Relaxed structures: Cmcm InPO4(010) on P63/mmc Li3P(10-11)

2 cells of InPO4(010) on 2 of Li3P(10-11), with [101] along [1-210]; the film is strained by +0.1% and −2.3% in the plane and +0.9% along its normal. The learned potential PET-MAD placed the film on the substrate, for up to three pairs of terminations. DFT then relaxed up to 6 Å on each side of the interface, with the rest of the substrate held and the rest of the film rigid, and the same atoms of each slab alone.

The interface (20 In, 84 Li, 80 O and 48 P atoms), relaxed in r2SCAN+rVV10:
232
Lattice="-8.4421 0 0 -2.1105 -8.3738 0 0 0 57.6" pbc="T T F"
Li -8.438 -4.648 6.683
Li -4.217 -4.648 6.683
P -6.327 -3.986 7.777
P -2.106 -3.986 7.777
Li -8.439 -2.522 8.167
Li -4.218 -2.522 8.167
Li -6.331 -6.17 8.887
Li -2.11 -6.17 8.887
Li -8.44 -4.611 9.412
Li -4.219 -4.611 9.412
Li -6.33 -2.892 9.915
Li -2.108 -2.892 9.915
Li -8.442 -0.056 10.204
Li -4.221 -0.056 10.204
P -8.441 -6.913 10.418
P -4.22 -6.913 10.418
P -8.441 -2.374 11.024
P -4.22 -2.374 11.024
Li -6.332 -6.239 11.549
Li -2.111 -6.239 11.549
Li -6.331 -0.746 11.6
Li -2.11 -0.746 11.6
Li -8.442 -4.631 12.135
Li -4.221 -4.631 12.135
Li -6.332 -2.964 12.655
Li -2.111 -2.964 12.655
Li -8.442 -6.878 13.198
Li -4.221 -6.878 13.198
Li -8.442 -1.3 13.2
Li -4.221 -1.3 13.2
P -6.332 -5.221 13.748
P -2.111 -5.221 13.748
P -6.332 -0.768 14.296
P -2.111 -0.768 14.296
Li -6.332 -7.484 14.846
Li -2.111 -7.484 14.846
Li -8.442 -4.689 14.844
Li -4.221 -4.689 14.844
Li -6.332 -3.031 15.394
Li -2.111 -3.031 15.394
Li -8.442 -1.361 15.938
Li -4.221 -1.361 15.938
Li -8.442 -8.078 16.489
Li -4.221 -8.078 16.489
Li -6.332 -5.282 16.487
Li -2.111 -5.282 16.487
P -8.442 -3.625 17.037
P -4.221 -3.625 17.037
P -6.332 -7.546 17.585
P -2.111 -7.546 17.585
Li -8.442 -5.888 18.135
Li -4.221 -5.888 18.135
Li -6.332 -3.093 18.133
Li -2.111 -3.093 18.133
Li -8.442 -1.435 18.683
Li -4.221 -1.435 18.683
Li -8.442 -8.139 19.227
Li -4.221 -8.139 19.227
Li -6.332 -6.482 19.777
Li -2.111 -6.482 19.777
Li -8.442 -3.687 19.776
Li -4.221 -3.687 19.776
P -6.332 -2.029 20.326
P -2.111 -2.029 20.326
P -8.442 -5.95 20.874
P -4.221 -5.95 20.874
Li -6.332 -4.292 21.424
Li -2.111 -4.292 21.424
Li -8.442 -1.497 21.422
Li -4.221 -1.497 21.422
Li -8.442 -8.213 21.972
Li -4.221 -8.213 21.972
Li -6.332 -6.544 22.516
Li -2.111 -6.544 22.516
Li -8.442 -4.886 23.066
Li -4.221 -4.886 23.066
Li -6.332 -2.091 23.064
Li -2.111 -2.091 23.064
P -8.442 -0.433 23.614
P -4.221 -0.433 23.614
P -6.332 -4.354 24.163
P -2.111 -4.354 24.163
Li -8.442 -8.275 24.711
Li -4.221 -8.275 24.711
Li -8.442 -2.697 24.713
Li -4.221 -2.697 24.713
Li -6.213 -6.673 25.126
Li -2.179 -6.526 25.442
Li -8.323 -4.913 25.815
Li -4.281 -4.909 25.819
Li -6.22 -3.027 26.296
Li -8.178 -0.441 26.301
Li -2.031 -3.72 26.49
Li -4.538 -0.385 26.602
P -4.406 -7.174 26.867
Li -1.989 -1.289 26.977
P -8.646 -7.065 27.172
P -8.365 -2.692 27.25
P -4.002 -2.697 27.483
Li -6.359 -6.008 27.696
Li -2.637 -6.931 28.595
Li -8.512 -4.642 28.703
Li -4.185 -4.843 28.763
Li -6.075 -2.832 28.888
Li -7.649 -0.928 28.866
Li -3.292 -0.38 28.894
Li -1.729 -2.701 29.051
Li -7.695 -7.11 29.438
O -3.071 -5.652 30.052
P -6.437 -4.994 30.137
O -1.121 -4.064 30.217
O -4.506 -0.017 30.204
O -6.488 -1.584 30.28
P -1.259 -0.545 30.281
Li -4.738 -6.813 30.698
Li -8.035 -2.827 30.83
P -2.107 -4.931 30.994
P -5.415 -0.852 31.087
O -9.785 -5.985 31.842
O -4.6 -1.872 31.92
O -8.221 -8.203 32.047
O -2.902 -3.986 31.952
In -10.388 -8.156 32.306
In -7.593 -6.033 32.324
In -5.057 -4.03 32.286
In -2.373 -1.78 32.293
O -5.328 -6.291 32.533
O -8.583 -2.059 32.576
O -7.108 -3.982 32.928
O -3.901 -8.245 33.18
P -4.738 -7.098 33.742
P -7.923 -2.908 33.701
O -10.018 -7.764 34.384
O -5.915 -7.715 34.449
O -8.044 -6.202 34.394
O -3.832 -6.125 34.449
O -9.023 -3.615 34.44
O -4.768 -3.599 34.386
O -2.783 -2.054 34.374
O -6.984 -1.995 34.439
P -9.033 -6.994 35.233
P -3.772 -2.823 35.227
O -8.29 -8.007 36.204
O -9.791 -5.986 36.198
O -3.013 -3.82 36.204
O -4.515 -1.799 36.198
In -6.139 -8.043 36.448
In -3.5 -5.952 36.45
In -9.305 -3.856 36.448
In -6.666 -1.765 36.45
O -3.988 -8.082 36.7
O -5.652 -5.913 36.693
O -7.154 -3.894 36.7
O -8.818 -1.726 36.693
P -6.403 -4.906 37.623
P -1.126 -0.719 37.623
O -2.222 -8.29 38.403
O -7.415 -5.716 38.4
O -5.388 -4.103 38.403
O -2.138 -1.529 38.4
O -6.44 -8.289 38.503
O -3.192 -5.714 38.504
O -1.164 -4.102 38.503
O -6.357 -1.527 38.504
P -2.18 -4.905 39.283
P -5.346 -0.718 39.283
O -8.208 -8.08 40.206
O -9.873 -5.914 40.212
O -2.932 -3.893 40.206
O -4.596 -1.727 40.212
In -10.359 -8.046 40.457
In -7.722 -5.95 40.456
In -5.083 -3.859 40.457
In -2.446 -1.763 40.456
O -4.069 -8.007 40.701
O -5.571 -5.988 40.707
O -7.235 -3.82 40.701
O -8.737 -1.801 40.707
P -4.82 -7 41.63
P -7.986 -2.812 41.63
O -5.832 -7.809 42.408
O -3.805 -6.196 42.41
O -8.998 -3.622 42.408
O -6.97 -2.009 42.41
O -10.051 -7.807 42.511
O -8.023 -6.196 42.511
O -4.774 -3.62 42.511
O -2.747 -2.009 42.511
P -9.04 -6.998 43.29
P -3.763 -2.812 43.29
O -8.29 -8.007 44.219
O -9.791 -5.986 44.213
O -3.013 -3.82 44.219
O -4.515 -1.799 44.213
In -6.139 -8.043 44.463
In -3.5 -5.952 44.465
In -9.305 -3.856 44.463
In -6.666 -1.765 44.465
O -3.988 -8.082 44.715
O -5.652 -5.913 44.708
O -7.154 -3.894 44.715
O -8.818 -1.726 44.708
P -6.44 -4.935 45.625
P -1.164 -0.748 45.625
O -7.527 -5.766 46.265
O -2.251 -1.579 46.265
O -6.604 -8.267 46.543
O -5.452 -4.212 46.504
O -1.328 -4.08 46.543
O -0.176 -0.025 46.504
O -3.225 -5.793 46.551
O -6.39 -1.607 46.551
P -2.242 -4.974 47.357
P -5.408 -0.787 47.357
O -9.827 -5.982 48.203
O -4.551 -1.795 48.203
O -8.326 -8.202 48.339
In -7.642 -6.194 48.287
O -3.05 -4.015 48.339
In -2.366 -2.007 48.287
O -4.446 -8.29 48.452
O -7.612 -4.104 48.452
In -2.212 -7.964 48.557
In -5.378 -3.777 48.557
O -5.554 -5.982 48.865
O -8.72 -1.795 48.865
P -4.811 -7.241 49.609
P -7.977 -3.054 49.609
O -3.369 -6.81 49.97
O -6.535 -2.623 49.97
O -5.762 -7.782 50.59
O -8.928 -3.595 50.59

The strained slab of Cmcm InPO4(010) alone (20 In, 80 O and 20 P atoms), relaxed in r2SCAN+rVV10:
120
Lattice="-8.4421 0 0 -2.1105 -8.3738 0 0 0 33.6" pbc="T T F"
O -6.035 -0.807 6.587
O -9.22 -4.253 7.277
O -3.468 -4.705 7.401
O -5.839 -8.202 7.473
P -5.172 -0.34 7.673
P -2.105 -4.406 8.025
O -8.096 -7.503 8.468
In -7.89 -5.3 8.803
O -4.839 -1.482 8.758
In -4.775 -3.58 8.902
O -2.479 -3.121 8.861
In -2.623 -1.006 8.926
O -1.686 -5.569 9.025
O -8.673 -1.318 9.042
In -10.139 -7.695 9.121
O -5.633 -5.548 9.064
O -7.063 -3.316 9.09
O -3.871 -7.437 9.171
P -4.784 -6.473 10.021
P -7.864 -2.304 9.995
O -5.739 -7.346 10.808
O -7.988 -5.775 10.845
O -3.879 -5.575 10.836
O -8.825 -3.127 10.827
O -6.922 -1.427 10.802
O -4.67 -3.048 10.942
O -2.613 -1.453 10.97
O -10.073 -7.314 11.132
P -8.968 -6.479 11.745
P -3.649 -2.258 11.721
O -9.678 -5.434 12.647
O -4.402 -1.247 12.647
O -8.177 -7.455 12.653
O -2.9 -3.268 12.653
In -6.027 -7.491 12.897
In -3.387 -5.4 12.899
In -9.192 -3.304 12.897
In -6.553 -1.213 12.899
O -3.875 -7.53 13.149
O -5.539 -5.361 13.142
O -7.041 -3.343 13.149
O -8.705 -1.174 13.142
P -6.29 -4.354 14.072
P -1.013 -0.167 14.072
O -7.302 -5.164 14.849
O -2.026 -0.977 14.849
O -2.109 -7.738 14.852
O -5.275 -3.551 14.852
O -6.328 -7.737 14.952
O -3.079 -5.162 14.953
O -1.051 -3.55 14.952
O -6.245 -0.975 14.953
P -2.067 -4.353 15.732
P -5.233 -0.166 15.732
O -8.095 -7.528 16.655
O -9.76 -5.362 16.661
O -2.819 -3.341 16.655
O -4.483 -1.175 16.661
In -10.247 -7.494 16.906
In -7.609 -5.398 16.905
In -4.97 -3.307 16.906
In -2.333 -1.211 16.905
O -3.956 -7.455 17.15
O -7.122 -3.268 17.15
O -5.458 -5.436 17.156
O -8.624 -1.249 17.156
P -4.707 -6.448 18.079
P -7.873 -2.261 18.079
O -5.719 -7.258 18.857
O -3.692 -5.644 18.859
O -8.885 -3.07 18.857
O -6.858 -1.457 18.859
O -9.938 -7.255 18.96
O -7.91 -5.644 18.96
O -4.662 -3.068 18.96
O -2.634 -1.457 18.96
P -8.927 -6.447 19.739
P -3.65 -2.26 19.739
O -8.177 -7.455 20.668
O -9.678 -5.434 20.662
O -2.9 -3.268 20.668
O -4.402 -1.247 20.662
In -6.027 -7.491 20.912
In -3.387 -5.4 20.914
In -9.192 -3.304 20.912
In -6.553 -1.213 20.914
O -3.875 -7.53 21.164
O -5.539 -5.361 21.157
O -7.041 -3.343 21.164
O -8.705 -1.174 21.157
P -6.327 -4.383 22.074
P -1.051 -0.196 22.074
O -7.414 -5.214 22.714
O -2.138 -1.027 22.714
O -2.173 -7.847 22.953
O -6.491 -7.715 22.992
O -3.112 -5.242 23
O -5.339 -3.66 22.953
O -1.215 -3.528 22.992
O -6.277 -1.055 23
P -2.129 -4.423 23.806
P -5.295 -0.236 23.806
In -7.529 -5.642 24.736
O -9.714 -5.43 24.652
In -2.253 -1.455 24.736
O -4.438 -1.243 24.652
O -8.214 -7.65 24.788
O -2.937 -3.463 24.788
O -4.333 -7.739 24.901
O -7.499 -3.552 24.901
In -2.1 -7.412 25.006
In -5.265 -3.225 25.006
O -5.441 -5.43 25.314
O -8.607 -1.243 25.314
P -4.698 -6.689 26.058
P -7.864 -2.502 26.058
O -3.256 -6.258 26.419
O -6.422 -2.071 26.419
O -5.649 -7.231 27.039
O -8.815 -3.043 27.039

The interface (20 In, 84 Li, 80 O and 48 P atoms), relaxed in r2SCAN+rVV10:
232
Lattice="-8.4421 0 0 -2.1105 -8.3738 0 0 0 57.6" pbc="T T F"
Li -6.313 -6.312 7.038
Li -2.092 -6.312 7.038
Li -8.44 -3.766 7.099
Li -4.218 -3.766 7.099
Li -6.33 -1.398 7.324
Li -2.109 -1.398 7.324
P -8.441 -0.133 7.939
P -4.22 -0.133 7.939
P -6.329 -4.027 8.245
P -2.108 -4.027 8.245
Li -8.442 -7.856 8.923
Li -4.221 -7.856 8.923
Li -8.439 -2.237 9.087
Li -4.218 -2.237 9.087
Li -6.333 -6.284 9.578
Li -2.112 -6.284 9.578
Li -8.443 -4.628 9.842
Li -4.222 -4.628 9.842
Li -6.332 -3.001 10.564
Li -2.111 -3.001 10.564
Li -8.442 -0.119 10.583
Li -4.221 -0.119 10.583
P -8.442 -6.793 11.132
P -4.221 -6.793 11.132
P -8.442 -2.388 11.652
P -4.221 -2.388 11.652
Li -6.332 -6.284 12.194
Li -2.111 -6.284 12.194
Li -6.332 -0.706 12.196
Li -2.111 -0.706 12.196
Li -8.442 -4.627 12.744
Li -4.221 -4.627 12.744
Li -6.332 -2.957 13.289
Li -2.111 -2.957 13.289
Li -8.442 -6.878 13.837
Li -4.221 -6.878 13.837
Li -8.442 -1.3 13.839
Li -4.221 -1.3 13.839
P -6.332 -5.221 14.387
P -2.111 -5.221 14.387
P -6.332 -0.768 14.935
P -2.111 -0.768 14.935
Li -6.332 -7.484 15.485
Li -2.111 -7.484 15.485
Li -8.442 -4.689 15.483
Li -4.221 -4.689 15.483
Li -6.332 -3.031 16.033
Li -2.111 -3.031 16.033
Li -8.442 -1.361 16.577
Li -4.221 -1.361 16.577
Li -8.442 -8.078 17.127
Li -4.221 -8.078 17.127
Li -6.332 -5.282 17.125
Li -2.111 -5.282 17.125
P -8.442 -3.625 17.675
P -4.221 -3.625 17.675
P -6.332 -7.546 18.224
P -2.111 -7.546 18.224
Li -8.442 -5.888 18.774
Li -4.221 -5.888 18.774
Li -6.332 -3.093 18.772
Li -2.111 -3.093 18.772
Li -8.442 -1.435 19.322
Li -4.221 -1.435 19.322
Li -8.442 -8.139 19.866
Li -4.221 -8.139 19.866
Li -6.332 -6.482 20.416
Li -2.111 -6.482 20.416
Li -8.442 -3.687 20.414
Li -4.221 -3.687 20.414
P -6.332 -2.029 20.964
P -2.111 -2.029 20.964
P -8.442 -5.95 21.513
P -4.221 -5.95 21.513
Li -6.332 -4.292 22.063
Li -2.111 -4.292 22.063
Li -8.442 -1.497 22.061
Li -4.221 -1.497 22.061
Li -8.442 -8.213 22.611
Li -4.221 -8.213 22.611
Li -6.332 -6.544 23.155
Li -2.111 -6.544 23.155
Li -8.442 -4.886 23.705
Li -4.221 -4.886 23.705
Li -6.332 -2.091 23.703
Li -2.111 -2.091 23.703
P -4.248 -0.428 24.247
P -8.448 -0.443 24.259
P -6.339 -4.309 24.797
P -2.108 -4.285 24.806
Li -8.363 -2.748 25.228
Li -8.458 -8.199 25.314
Li -4.248 -8.243 25.289
Li -4.315 -2.672 25.31
Li -6.334 -6.591 25.862
Li -2.106 -6.508 25.934
Li -4.33 -4.858 26.341
Li -8.299 -4.847 26.561
Li -8.466 -0.501 26.893
Li -2.108 -3.22 27.005
Li -4.363 -0.491 27.029
P -4.22 -7.088 27.359
P -8.431 -7.154 27.51
P -4.125 -2.657 28.326
P -8.557 -2.83 28.444
Li -6.272 -6.774 28.598
Li -2.157 -6.804 28.632
Li -2.132 -0.656 28.718
Li -4.327 -5.118 28.901
Li -6.989 -0.487 29.213
Li -8.108 -5.224 29.288
Li -6.295 -3.29 29.302
O -6.187 -5.256 29.705
In -2.208 -3.003 29.939
O -2.064 -7.89 30.064
O -2.038 -0.884 30.676
O -3.998 -5.126 30.859
P -5.541 -4.999 31.097
P -0.66 -0.273 31.166
O -5.96 -3.566 31.443
O -8.186 -1.34 31.738
O -5.919 -6.067 32.101
O -3.368 -7.661 32.218
O -2.299 -3.563 32.231
In -5.542 -8.126 32.383
O -9.214 -6.187 32.406
O -7.726 -8.181 32.486
In -2.745 -5.629 32.553
O -4 -1.778 32.607
In -6.383 -1.896 32.696
P -8.499 -7.118 33.402
P -3.065 -2.775 33.36
O -7.788 -3.241 33.881
O -3.926 -3.792 34.119
O -9.478 -7.984 34.206
O -2.074 -2.035 34.229
O -7.542 -6.35 34.284
O -5.181 -7.832 34.375
O -3.083 -6.248 34.474
O -5.934 -1.901 34.765
P -4.141 -7.077 35.157
P -7.141 -2.766 35.154
O -3.412 -8.1 36.06
O -4.913 -6.079 36.053
O -6.577 -3.913 36.06
O -8.079 -1.892 36.053
In -9.704 -8.136 36.303
In -7.065 -6.045 36.305
In -4.427 -3.949 36.303
In -1.788 -1.858 36.305
O -9.216 -6.006 36.549
O -3.94 -1.819 36.549
O -7.552 -8.174 36.555
O -2.276 -3.987 36.555
P -1.525 -4.998 37.478
P -4.691 -0.812 37.478
O -2.537 -5.808 38.256
O -8.952 -4.195 38.258
O -5.703 -1.621 38.256
O -3.675 -0.008 38.258
O -6.756 -5.806 38.359
O -4.728 -4.195 38.359
O -1.48 -1.619 38.359
O -7.894 -0.008 38.359
P -5.745 -4.997 39.138
P -0.468 -0.81 39.138
O -3.33 -8.172 40.061
O -4.995 -6.006 40.067
O -6.496 -3.985 40.061
O -8.16 -1.819 40.067
In -5.482 -8.138 40.313
In -2.844 -6.042 40.311
In -8.647 -3.951 40.313
In -6.01 -1.855 40.311
O -7.633 -8.099 40.556
O -9.135 -6.08 40.563
O -2.357 -3.912 40.556
O -3.859 -1.894 40.563
P -8.384 -7.092 41.486
P -3.108 -2.905 41.486
O -9.396 -7.902 42.263
O -7.369 -6.289 42.266
O -4.12 -3.715 42.263
O -2.092 -2.102 42.266
O -5.173 -7.9 42.367
O -3.145 -6.288 42.366
O -8.339 -3.713 42.367
O -6.311 -2.101 42.366
P -4.162 -7.091 43.146
P -7.327 -2.904 43.146
O -3.412 -8.1 44.075
O -4.913 -6.079 44.069
O -6.577 -3.913 44.075
O -8.079 -1.892 44.069
In -9.704 -8.136 44.319
In -7.065 -6.045 44.32
In -4.427 -3.949 44.319
In -1.788 -1.858 44.32
O -7.552 -8.174 44.57
O -9.216 -6.006 44.564
O -2.276 -3.987 44.57
O -3.94 -1.819 44.564
P -1.562 -5.027 45.481
P -4.728 -0.84 45.481
O -2.65 -5.858 46.12
O -5.815 -1.671 46.12
O -10.168 -8.36 46.398
O -6.789 -5.886 46.407
O -9.016 -4.305 46.359
O -4.892 -4.173 46.398
O -1.512 -1.699 46.407
O -3.74 -0.118 46.359
P -5.806 -5.067 47.213
P -0.53 -0.88 47.213
In -2.764 -6.286 48.142
O -4.949 -6.074 48.058
In -5.93 -2.099 48.142
O -8.115 -1.887 48.058
O -3.449 -8.294 48.195
O -6.614 -4.107 48.195
O -2.734 -4.196 48.307
O -5.9 -0.009 48.307
In -5.777 -8.056 48.412
In -8.942 -3.869 48.412
O -9.118 -6.075 48.721
O -3.842 -1.888 48.721
P -8.375 -7.333 49.465
P -3.099 -3.147 49.465
O -6.933 -6.903 49.826
O -1.657 -2.716 49.826
O -9.326 -7.875 50.445
O -4.05 -3.688 50.445

The interface (20 In, 84 Li, 80 O and 48 P atoms), relaxed in r2SCAN+rVV10:
232
Lattice="-8.4421 0 0 -2.1105 -8.3738 0 0 0 57.6" pbc="T T F"
Li -8.445 -7.605 6.922
Li -4.224 -7.605 6.922
Li -8.436 -4.288 7.5
Li -4.215 -4.288 7.5
Li -6.331 -1.774 7.523
Li -2.11 -1.774 7.523
P -8.441 -0.134 7.959
P -4.22 -0.134 7.959
P -6.328 -3.955 8.612
P -2.107 -3.955 8.612
Li -8.44 -2.305 9.235
Li -4.219 -2.305 9.235
Li -8.443 -8.213 9.333
Li -4.222 -8.213 9.333
Li -6.331 -6.32 9.378
Li -2.11 -6.32 9.378
Li -8.442 -4.628 10.206
Li -4.221 -4.628 10.206
Li -6.33 -2.967 10.83
Li -2.108 -2.967 10.83
Li -8.442 -0.049 10.869
Li -4.221 -0.049 10.869
P -8.441 -6.861 11.333
P -4.221 -6.861 11.333
P -8.441 -2.37 11.884
P -4.22 -2.37 11.884
Li -6.332 -6.284 12.413
Li -2.111 -6.284 12.413
Li -6.332 -0.706 12.415
Li -2.111 -0.706 12.415
Li -8.442 -4.627 12.963
Li -4.221 -4.627 12.963
Li -6.332 -2.957 13.507
Li -2.111 -2.957 13.507
Li -8.442 -6.878 14.055
Li -4.221 -6.878 14.055
Li -8.442 -1.3 14.057
Li -4.221 -1.3 14.057
P -6.332 -5.221 14.605
P -2.111 -5.221 14.605
P -6.332 -0.768 15.153
P -2.111 -0.768 15.153
Li -6.332 -7.484 15.704
Li -2.111 -7.484 15.704
Li -8.442 -4.689 15.702
Li -4.221 -4.689 15.702
Li -6.332 -3.031 16.252
Li -2.111 -3.031 16.252
Li -8.442 -1.361 16.796
Li -4.221 -1.361 16.796
Li -8.442 -8.078 17.346
Li -4.221 -8.078 17.346
Li -6.332 -5.282 17.344
Li -2.111 -5.282 17.344
P -8.442 -3.625 17.894
P -4.221 -3.625 17.894
P -6.332 -7.546 18.442
P -2.111 -7.546 18.442
Li -8.442 -5.888 18.992
Li -4.221 -5.888 18.992
Li -6.332 -3.093 18.99
Li -2.111 -3.093 18.99
Li -8.442 -1.435 19.541
Li -4.221 -1.435 19.541
Li -8.442 -8.139 20.085
Li -4.221 -8.139 20.085
Li -6.332 -6.482 20.635
Li -2.111 -6.482 20.635
Li -8.442 -3.687 20.633
Li -4.221 -3.687 20.633
P -6.332 -2.029 21.183
P -2.111 -2.029 21.183
P -8.442 -5.95 21.731
P -4.221 -5.95 21.731
Li -6.332 -4.292 22.281
Li -2.111 -4.292 22.281
Li -8.442 -1.497 22.279
Li -4.221 -1.497 22.279
Li -8.442 -8.213 22.829
Li -4.221 -8.213 22.829
Li -6.332 -6.544 23.373
Li -2.111 -6.544 23.373
Li -8.442 -4.886 23.924
Li -4.221 -4.886 23.924
Li -6.332 -2.091 23.922
Li -2.111 -2.091 23.922
P -8.431 -0.473 24.433
P -4.202 -0.445 24.432
P -6.274 -4.26 25.129
P -2.176 -4.282 25.086
Li -4.172 -2.746 25.263
Li -8.419 -8.261 25.478
Li -4.205 -8.297 25.558
Li -8.57 -2.745 25.604
Li -6.355 -6.671 26.116
Li -1.993 -6.539 26.213
Li -4.282 -5.146 26.535
Li -8.148 -4.854 27.036
Li -6.346 -2.572 27.117
Li -8.476 -0.469 27.112
Li -2.073 -3.522 27.51
Li -4.213 -0.332 27.52
P -8.362 -7.198 27.553
P -4.111 -7.247 27.695
P -8.451 -2.709 28.39
Li -1.913 -6.908 28.983
Li -6.237 -6.672 28.995
Li -1.896 -0.909 29.112
Li -6.638 -0.67 29.107
Li -6.422 -3.647 29.458
P -4.504 -1.877 29.535
O -5.749 -5.288 30.121
O -9.825 -8.152 30.385
Li -2.493 -2.853 30.78
O -1.44 -1.057 31.012
O -3.399 -4.595 31.086
P -4.884 -5.025 31.32
P -8.472 -0.57 31.417
In -5.344 -1.682 31.908
O -7.602 -1.747 31.985
O -4.641 -6.255 32.224
O -5.659 -3.944 32.182
In -2.249 -5.83 32.498
In -4.736 -8.274 32.639
O -2.495 -7.959 32.582
O -8.47 -5.98 32.597
In -7.791 -3.893 32.601
O -6.919 -7.986 32.678
O -1.527 -3.723 32.718
O -3.249 -1.915 32.7
P -7.687 -6.968 33.59
P -2.396 -2.799 33.66
O -5.716 -2.024 34.273
O -8.695 -7.723 34.416
O -6.726 -6.094 34.374
O -3.344 -3.66 34.441
O -1.473 -1.871 34.415
O -2.464 -6.109 34.519
O -4.544 -7.707 34.625
O -7.742 -3.531 34.626
P -3.476 -6.894 35.317
P -6.629 -2.696 35.257
O -2.695 -7.88 36.226
O -4.196 -5.859 36.22
O -5.861 -3.693 36.226
O -7.362 -1.672 36.22
In -8.986 -7.916 36.47
In -6.347 -5.825 36.472
In -3.71 -3.729 36.47
In -1.071 -1.638 36.472
O -6.835 -7.954 36.722
O -8.499 -5.786 36.715
O -1.559 -3.767 36.722
O -3.223 -1.599 36.715
P -9.25 -4.779 37.645
P -3.973 -0.592 37.645
O -5.069 -8.162 38.425
O -1.82 -5.588 38.422
O -8.235 -3.975 38.425
O -4.986 -1.401 38.422
O -9.287 -8.162 38.525
O -6.039 -5.586 38.526
O -4.011 -3.975 38.525
O -0.762 -1.399 38.526
P -5.027 -4.777 39.305
P -8.193 -0.591 39.305
O -2.613 -7.952 40.227
O -4.278 -5.786 40.234
O -5.779 -3.765 40.227
O -7.443 -1.599 40.234
In -4.765 -7.918 40.479
In -2.127 -5.822 40.477
In -7.93 -3.731 40.479
In -5.293 -1.635 40.477
O -6.916 -7.879 40.723
O -8.418 -5.861 40.729
O -1.64 -3.692 40.723
O -3.142 -1.674 40.729
P -7.667 -6.872 41.652
P -2.391 -2.685 41.652
O -8.679 -7.682 42.43
O -6.652 -6.069 42.432
O -3.403 -3.495 42.43
O -1.375 -1.882 42.432
O -4.456 -7.68 42.533
O -2.428 -6.068 42.533
O -7.622 -3.493 42.533
O -5.594 -1.881 42.533
P -3.445 -6.871 43.312
P -6.61 -2.684 43.312
O -2.695 -7.88 44.241
O -4.196 -5.859 44.235
O -5.861 -3.693 44.241
O -7.362 -1.672 44.235
In -8.986 -7.916 44.485
In -6.347 -5.825 44.487
In -3.71 -3.729 44.485
In -1.071 -1.638 44.487
O -6.835 -7.954 44.737
O -8.499 -5.786 44.73
O -1.559 -3.767 44.737
O -3.223 -1.599 44.73
P -9.288 -4.807 45.647
P -4.011 -0.62 45.647
O -1.933 -5.638 46.287
O -5.098 -1.451 46.287
O -5.133 -8.272 46.526
O -8.299 -4.085 46.526
O -9.451 -8.14 46.565
O -6.072 -5.666 46.573
O -4.175 -3.953 46.565
O -0.795 -1.479 46.573
P -5.089 -4.847 47.379
P -8.255 -0.66 47.379
O -4.232 -5.854 48.225
O -7.398 -1.668 48.225
In -2.047 -6.066 48.309
In -5.213 -1.879 48.309
O -2.732 -8.075 48.361
O -5.897 -3.888 48.361
O -7.294 -8.163 48.474
O -2.017 -3.976 48.474
In -5.059 -7.836 48.579
In -8.225 -3.649 48.579
O -8.401 -5.855 48.887
O -3.125 -1.668 48.887
P -7.658 -7.114 49.631
P -2.382 -2.927 49.631
O -6.216 -6.683 49.992
O -0.94 -2.496 49.992
O -8.609 -7.655 50.612
O -3.333 -3.468 50.612
